Relaxed structures from a DFT study of the reaction C6H17N2Si* + H2 → SiMe2(NMe2)2 + H* at a full inhibitor layer of bis(dimethylamino)dimethylsilane (bound by SiMe2(NMe2)2 → SiC6H17N2* + ½ H2; 2.0 per nm²) on bare Mo(110)

They can include metastable forms and reference structures, such as a clean host or a free molecule. Learned potentials proposed many of the starting structures, and made any amorphous part.

A slab (C12H35Mo88N4Si2), relaxed in r2SCAN+rVV10 with the first 44 atoms held:
141
Lattice="12.9631 0 0 -6.1003 11.8623 0 0 0 27.5" pbc="T T F"
Mo 6.482 0 6
Mo 9.15 0.539 6
Mo 11.819 1.078 6
Mo 1.525 1.618 6
Mo 4.194 2.157 6
Mo 6.863 2.696 6
Mo 9.532 3.235 6
Mo -0.762 3.774 6
Mo 1.906 4.314 6
Mo 4.575 4.853 6
Mo 7.244 5.392 6
Mo -3.05 5.931 6
Mo -0.381 6.47 6
Mo 2.288 7.01 6
Mo 4.957 7.549 6
Mo 7.625 8.088 6
Mo -2.669 8.627 6
Mo 0 9.166 6
Mo 2.669 9.706 6
Mo 5.338 10.245 6
Mo -4.957 10.784 6
Mo -2.288 11.323 6
Mo 0 0 8.223
Mo 2.669 0.539 8.223
Mo 5.338 1.078 8.223
Mo 8.007 1.618 8.223
Mo 10.676 2.157 8.223
Mo 0.381 2.696 8.223
Mo 3.05 3.235 8.223
Mo 5.719 3.774 8.223
Mo 8.388 4.314 8.223
Mo -1.906 4.853 8.223
Mo 0.763 5.392 8.223
Mo 3.431 5.931 8.223
Mo 6.1 6.47 8.223
Mo 8.769 7.01 8.223
Mo -1.525 7.549 8.223
Mo 1.144 8.088 8.223
Mo 3.813 8.627 8.223
Mo 6.482 9.166 8.223
Mo -3.813 9.706 8.223
Mo -1.144 10.245 8.223
Mo 1.525 10.784 8.223
Mo 4.194 11.323 8.223
Mo 6.875 2.682 10.43
Mo -0.378 6.459 10.445
Mo 2.265 7.025 10.436
Mo -4.969 10.789 10.431
Mo 6.478 -0.001 10.458
Mo 9.152 0.541 10.461
Mo 11.814 1.077 10.455
Mo 1.541 1.628 10.47
Mo 4.202 2.16 10.457
Mo 9.524 3.244 10.461
Mo -0.769 3.767 10.457
Mo 1.908 4.319 10.475
Mo 4.558 4.849 10.461
Mo 7.25 5.405 10.474
Mo -3.044 5.942 10.468
Mo 4.952 7.542 10.464
Mo 7.629 8.096 10.465
Mo -2.678 8.614 10.48
Mo -0.011 9.157 10.472
Mo 2.674 9.71 10.465
Mo 5.347 10.243 10.456
Mo -2.29 11.31 10.464
Mo 12.959 0.006 12.585
Mo 2.672 0.553 12.56
Mo 5.355 1.091 12.581
Mo 8.008 1.618 12.593
Mo 10.665 2.155 12.605
Mo 0.358 2.681 12.597
Mo 5.693 3.765 12.579
Mo 8.397 4.328 12.579
Mo -1.915 4.83 12.594
Mo 0.811 5.371 12.55
Mo 3.464 5.88 12.626
Mo 6.096 6.528 12.609
Mo -1.487 7.491 12.644
Mo 1.165 8.064 12.587
Mo 3.823 8.665 12.599
Mo 6.473 9.199 12.591
Mo -3.774 9.693 12.636
Mo -1.174 10.288 12.633
Mo 1.531 10.799 12.623
Mo 4.212 11.366 12.605
Mo 3.003 3.179 12.747
Mo 8.706 7.026 12.757
H 2.217 9.234 13.703
C 4.98 5.292 14.316
H 5.745 4.421 14.445
C -2.665 9.941 14.622
H -1.579 10.231 14.736
H 5.594 6.124 14.751
H -2.188 5.371 14.939
N -1.377 7.34 15.019
H 0.962 2.529 15.077
H 0.728 7.377 15.107
N 2.951 3.248 15.194
H -0.441 5.479 15.226
H 3.737 7.509 15.243
N 8.651 7.462 15.172
H 6.609 8.044 15.201
H 7.735 9.401 15.181
H -3.169 10.749 15.168
H 2.906 1.147 15.273
H -0.025 8.969 15.339
H 4.531 1.835 15.409
H 1.119 4.281 15.398
C -1.404 5.935 15.461
Si -2.777 8.336 15.518
C 1.536 3.301 15.615
H 9.006 5.39 15.558
C -0.121 7.908 15.566
C 7.57 8.399 15.59
C 3.49 1.967 15.706
Si 3.922 4.691 15.721
H 7.358 5.926 15.791
C 8.401 6.211 15.93
C 3.38 7.316 16.259
N 2.923 5.939 16.39
H 2.555 8.012 16.447
H -1.576 5.843 16.544
H 1.43 3.085 16.687
H 5.839 3.405 16.724
H -0.065 7.755 16.652
H 7.506 8.459 16.685
H 3.405 1.909 16.799
H 8.577 6.351 17.005
H 4.184 7.558 16.974
C 5.081 4.106 17.081
C -2.667 8.552 17.383
H 5.604 4.987 17.47
H -1.794 9.162 17.626
C 2.358 5.719 17.714
H 1.45 6.319 17.843
H -3.539 9.087 17.766
H 4.565 3.642 17.925
H 2.089 4.674 17.865
H -2.582 7.616 17.94
H 3.059 6.003 18.514

A slab (C12H35Mo88N4Si2), relaxed in r2SCAN+rVV10 with the first 44 atoms held:
141
Lattice="12.9631 0 0 -6.1003 11.8623 0 0 0 27.5" pbc="T T F"
Mo 6.482 0 6
Mo 9.15 0.539 6
Mo 11.819 1.078 6
Mo 1.525 1.618 6
Mo 4.194 2.157 6
Mo 6.863 2.696 6
Mo 9.532 3.235 6
Mo -0.762 3.774 6
Mo 1.906 4.314 6
Mo 4.575 4.853 6
Mo 7.244 5.392 6
Mo -3.05 5.931 6
Mo -0.381 6.47 6
Mo 2.288 7.01 6
Mo 4.956 7.549 6
Mo 7.625 8.088 6
Mo -2.669 8.627 6
Mo 0 9.166 6
Mo 2.669 9.706 6
Mo 5.338 10.245 6
Mo -4.956 10.784 6
Mo -2.288 11.323 6
Mo 0 0 8.223
Mo 2.669 0.539 8.223
Mo 5.338 1.078 8.223
Mo 8.007 1.618 8.223
Mo 10.676 2.157 8.223
Mo 0.381 2.696 8.223
Mo 3.05 3.235 8.223
Mo 5.719 3.774 8.223
Mo 8.388 4.314 8.223
Mo -1.906 4.853 8.223
Mo 0.763 5.392 8.223
Mo 3.431 5.931 8.223
Mo 6.1 6.47 8.223
Mo 8.769 7.01 8.223
Mo -1.525 7.549 8.223
Mo 1.144 8.088 8.223
Mo 3.813 8.627 8.223
Mo 6.482 9.166 8.223
Mo -3.813 9.706 8.223
Mo -1.144 10.245 8.223
Mo 1.525 10.784 8.223
Mo 4.194 11.323 8.223
Mo 6.876 2.68 10.431
Mo -0.378 6.457 10.446
Mo 2.267 7.021 10.431
Mo -4.971 10.791 10.43
Mo 9.156 0.539 10.466
Mo 11.818 1.078 10.453
Mo 1.543 1.629 10.468
Mo 4.203 2.16 10.458
Mo 9.527 3.244 10.458
Mo -0.768 3.768 10.456
Mo 1.91 4.318 10.477
Mo 4.56 4.848 10.462
Mo 7.249 5.405 10.474
Mo -3.045 5.94 10.467
Mo 4.946 7.536 10.463
Mo 7.626 8.097 10.468
Mo -2.68 8.616 10.481
Mo -0.013 9.159 10.467
Mo 2.67 9.706 10.465
Mo 5.344 10.245 10.464
Mo -2.292 11.31 10.463
Mo 0.371 11.853 10.459
Mo 12.952 0.004 12.585
Mo 2.678 0.557 12.558
Mo 5.348 1.091 12.582
Mo 8.007 1.628 12.583
Mo 10.662 2.151 12.605
Mo 0.36 2.681 12.592
Mo 5.697 3.769 12.579
Mo 8.4 4.335 12.581
Mo -1.917 4.823 12.596
Mo 0.806 5.359 12.555
Mo 3.463 5.893 12.628
Mo 6.096 6.529 12.608
Mo -1.494 7.485 12.642
Mo 1.157 8.052 12.564
Mo 3.78 8.637 12.604
Mo 6.488 9.202 12.583
Mo -3.773 9.697 12.637
Mo -1.16 10.285 12.642
Mo 1.503 10.775 12.627
Mo 4.203 11.356 12.623
Mo 3.003 3.181 12.755
Mo 8.713 7.025 12.754
H 3.127 10.203 13.732
C 4.978 5.3 14.316
H 5.721 4.412 14.454
C -2.669 9.944 14.624
H 5.61 6.122 14.746
H -1.587 10.249 14.742
H -2.121 5.377 14.951
N -1.349 7.362 15.013
H 1.042 2.434 15.14
H 0.755 7.43 15.094
N 2.992 3.253 15.212
H -0.374 5.521 15.222
H 3.704 7.547 15.201
N 8.669 7.451 15.171
H 6.62 8.004 15.216
H 7.725 9.376 15.18
H -3.184 10.746 15.168
H 3.067 1.151 15.288
H -0.021 9.016 15.303
H 4.651 1.928 15.403
H 1.111 4.188 15.448
C -1.344 5.96 15.464
C -0.1 7.958 15.547
Si -2.765 8.336 15.516
H 9.063 5.387 15.56
C 7.579 8.374 15.596
C 3.608 2.002 15.715
C 1.585 3.235 15.664
Si 3.908 4.733 15.725
H 7.401 5.887 15.776
C 8.437 6.195 15.926
C 3.358 7.352 16.221
N 2.875 5.982 16.348
H 2.55 8.06 16.431
H -1.504 5.872 16.549
H -0.037 7.823 16.635
H 1.517 3.021 16.741
H 7.523 8.437 16.691
H 3.543 1.939 16.81
H 5.837 3.525 16.802
H 4.178 7.575 16.924
H 8.6 6.338 17.003
C 5.058 4.221 17.123
C -2.653 8.544 17.383
H 5.555 5.124 17.492
H -1.795 9.176 17.627
C 2.299 5.777 17.67
H 1.994 4.741 17.817
H 1.41 6.406 17.795
H -3.537 9.05 17.775
H -2.539 7.605 17.932
H 4.537 3.771 17.972
H 3.003 6.039 18.475
